Relaxed structures: Fm-3m NaCl(100) on P4/nmm PrOCl(001)

5 cells of NaCl(100) on 5 of PrOCl(001), with [03-1] along [120]; the film is strained by +3.6% and +3.6% in the plane and −1.3% along its normal. The learned potential PET-MAD placed the film on the substrate, for up to three pairs of terminations. DFT then relaxed up to 6 Å on each side of the interface, with the rest of the substrate held and the rest of the film rigid, and the same atoms of each slab alone.

The interface (65 Cl, 35 Na, 30 O and 30 Pr atoms), relaxed in r2SCAN+rVV10:
160
Lattice="4.0679 8.1358 0 -8.1358 4.0679 0 0 0 51.84" pbc="T T F"
Cl -6.102 4.07 6.638
Cl -2.034 4.07 6.638
Cl 2.034 4.07 6.638
Cl -2.034 8.137 6.638
Cl 2.034 8.137 6.638
Pr -4.064 2.033 8.062
Pr 0.004 2.033 8.062
Pr -4.064 6.101 8.062
Pr 0.004 6.101 8.062
Pr -4.064 10.168 8.062
O -2.03 2.034 9.289
O -8.13 4.069 9.292
O -4.062 4.069 9.292
O 0.006 4.069 9.292
O -6.097 6.102 9.289
O -2.029 6.102 9.289
O 2.038 6.102 9.289
O -4.062 8.137 9.292
O 0.006 8.137 9.292
O -2.03 10.17 9.289
Pr -6.101 4.069 10.512
Pr -2.033 4.069 10.512
Pr 2.035 4.069 10.512
Pr -2.033 8.137 10.512
Pr 2.035 8.137 10.512
Cl -4.068 2.034 11.886
Cl 0 2.034 11.886
Cl -4.068 6.102 11.886
Cl 0 6.102 11.886
Cl -4.068 10.17 11.886
Cl -6.102 4.068 13.634
Cl -2.034 4.068 13.634
Cl 2.034 4.068 13.634
Cl -2.034 8.136 13.634
Cl 2.034 8.136 13.634
Pr -4.068 2.034 14.963
Pr 0 2.034 14.963
Pr -4.068 6.102 14.963
Pr 0 6.102 14.963
Pr -4.068 10.17 14.963
O 0 0 16.162
O -2.034 2.034 16.162
O -4.068 4.068 16.162
O 0 4.068 16.162
O -6.102 6.102 16.162
O -2.034 6.102 16.162
O 2.034 6.102 16.162
O -4.068 8.136 16.162
O 0 8.136 16.162
O -2.034 10.17 16.162
Pr -6.102 4.068 17.361
Pr -2.034 4.068 17.361
Pr 2.034 4.068 17.361
Pr -2.034 8.136 17.361
Pr 2.034 8.136 17.361
Cl -4.068 2.034 18.69
Cl 0 2.034 18.69
Cl -4.068 6.102 18.69
Cl 0 6.102 18.69
Cl -4.068 10.17 18.69
Cl -6.102 4.068 20.437
Cl -2.034 4.068 20.437
Cl 2.034 4.068 20.437
Cl -2.034 8.136 20.437
Cl 2.034 8.136 20.437
Pr -4.067 2.033 21.765
Pr 0.002 2.033 21.778
Pr -4.066 6.101 21.777
Pr 0.001 6.1 21.778
Pr -4.068 10.169 21.777
O -2.03 2.036 22.956
O -8.135 4.067 22.979
O -4.07 4.07 22.954
O 0.005 4.071 22.993
O -6.106 6.105 22.991
O -2.032 6.101 22.979
O 2.039 6.096 22.991
O -4.071 8.13 22.989
O 0.004 8.132 22.956
O -2.036 10.166 22.954
Pr -6.095 4.056 24.18
Pr -2.045 4.061 24.179
Pr -6.099 8.134 24.174
Pr -2.022 8.141 24.18
Pr 2.029 8.146 24.178
Cl -4.072 2.04 25.475
Cl -0.106 2.033 25.6
Cl -4.075 5.996 25.592
Cl 0.011 6.214 25.602
Cl -3.955 10.152 25.594
Cl -0.794 4.389 28.622
Cl -6.418 5.204 28.61
Cl 2.449 6.899 28.629
Cl -3.167 7.726 28.618
Na -1.15 1.594 28.704
Na -3.624 4.847 28.709
Na -0.343 7.259 28.701
Na -2.809 10.516 28.705
Na -6.046 8.091 28.784
Cl 0.06 10.118 28.804
Cl -1.141 1.579 31.443
Na -0.778 4.418 31.42
Cl -3.61 4.859 31.442
Na -6.449 5.221 31.418
Na 2.483 6.886 31.421
Cl -0.356 7.248 31.443
Na -3.182 7.69 31.419
Cl -6.048 8.085 31.446
Cl -2.819 10.529 31.442
Na 0.053 10.12 31.471
Na -1.167 1.578 34.192
Cl -0.761 4.426 34.192
Na -3.608 4.832 34.192
Cl -6.456 5.239 34.192
Cl 2.494 6.866 34.192
Na -0.354 7.273 34.192
Cl -3.201 7.68 34.192
Na -6.049 8.087 34.192
Cl 0.053 10.121 34.192
Na -2.795 10.527 34.192
Cl -1.167 1.578 36.932
Na -0.761 4.426 36.932
Cl -3.608 4.832 36.932
Na -6.456 5.239 36.932
Na 2.494 6.866 36.932
Cl -0.354 7.273 36.932
Na -3.201 7.68 36.932
Cl -6.049 8.087 36.932
Na 0.053 10.121 36.932
Cl -2.795 10.527 36.932
Na -1.167 1.578 39.672
Cl -0.761 4.426 39.672
Na -3.608 4.832 39.672
Cl -6.456 5.239 39.672
Cl 2.494 6.866 39.672
Na -0.354 7.273 39.672
Cl -3.201 7.68 39.672
Na -6.049 8.087 39.672
Cl 0.053 10.121 39.672
Na -2.795 10.527 39.672
Cl -1.167 1.576 42.405
Na -0.746 4.432 42.435
Cl -3.608 4.83 42.405
Na -6.441 5.246 42.435
Na 2.508 6.873 42.435
Cl -0.354 7.271 42.405
Na -3.187 7.687 42.435
Cl -6.049 8.085 42.405
Na 0.067 10.127 42.435
Cl -2.794 10.526 42.405
Na -1.161 1.579 45.107
Na -3.602 4.833 45.107
Na -0.348 7.274 45.107
Na -6.043 8.087 45.107
Na -2.789 10.528 45.107
Cl -0.756 4.423 45.208
Cl -6.451 5.237 45.208
Cl 2.498 6.864 45.208
Cl -3.197 7.678 45.208
Cl 0.057 10.118 45.208

The strained slab of Fm-3m NaCl(100) alone (35 Cl and 35 Na atoms), relaxed in r2SCAN+rVV10:
70
Lattice="4.0679 8.1358 0 -8.1358 4.0679 0 0 0 30.24" pbc="T T F"
Cl -0.751 4.42 6.844
Cl 2.504 6.864 6.848
Cl -3.192 7.672 6.85
Cl 0.062 10.114 6.846
Na -1.154 1.574 6.945
Na -3.593 4.829 6.949
Cl -6.444 5.235 6.852
Na -0.337 7.265 6.949
Na -6.034 8.085 6.946
Na -2.777 10.523 6.947
Cl -1.165 1.578 9.647
Na -0.756 4.427 9.61
Cl -3.605 4.825 9.647
Na -6.458 5.239 9.615
Na 2.502 6.863 9.612
Cl -0.352 7.269 9.644
Na -3.198 7.672 9.614
Cl -6.048 8.086 9.646
Na 0.055 10.117 9.612
Cl -2.793 10.523 9.646
Na -1.167 1.575 12.381
Cl -0.76 4.423 12.381
Na -3.607 4.83 12.381
Cl -6.455 5.236 12.381
Cl 2.494 6.863 12.381
Na -0.353 7.27 12.381
Cl -3.201 7.677 12.381
Na -6.048 8.084 12.381
Cl 0.054 10.118 12.381
Na -2.794 10.525 12.381
Cl -1.167 1.575 15.121
Na -0.76 4.423 15.121
Cl -3.607 4.83 15.121
Na -6.455 5.236 15.121
Na 2.494 6.863 15.121
Cl -0.353 7.27 15.121
Na -3.201 7.677 15.121
Cl -6.048 8.084 15.121
Na 0.054 10.118 15.121
Cl -2.794 10.525 15.121
Na -1.167 1.575 17.861
Cl -0.76 4.423 17.861
Na -3.607 4.83 17.861
Cl -6.455 5.236 17.861
Cl 2.494 6.863 17.861
Na -0.353 7.27 17.861
Cl -3.201 7.677 17.861
Na -6.048 8.084 17.861
Cl 0.054 10.118 17.861
Na -2.794 10.525 17.861
Cl -1.166 1.573 20.593
Na -0.745 4.429 20.623
Cl -3.607 4.828 20.593
Na -6.44 5.243 20.623
Na 2.509 6.87 20.623
Cl -0.353 7.268 20.593
Na -3.186 7.684 20.623
Cl -6.048 8.082 20.593
Na 0.068 10.125 20.623
Cl -2.794 10.523 20.593
Na -1.161 1.576 23.296
Na -3.602 4.83 23.296
Na -0.347 7.271 23.296
Na -6.042 8.085 23.296
Na -2.788 10.525 23.296
Cl -0.756 4.421 23.396
Cl -6.451 5.234 23.396
Cl 2.499 6.861 23.396
Cl -3.196 7.675 23.396
Cl 0.058 10.116 23.396
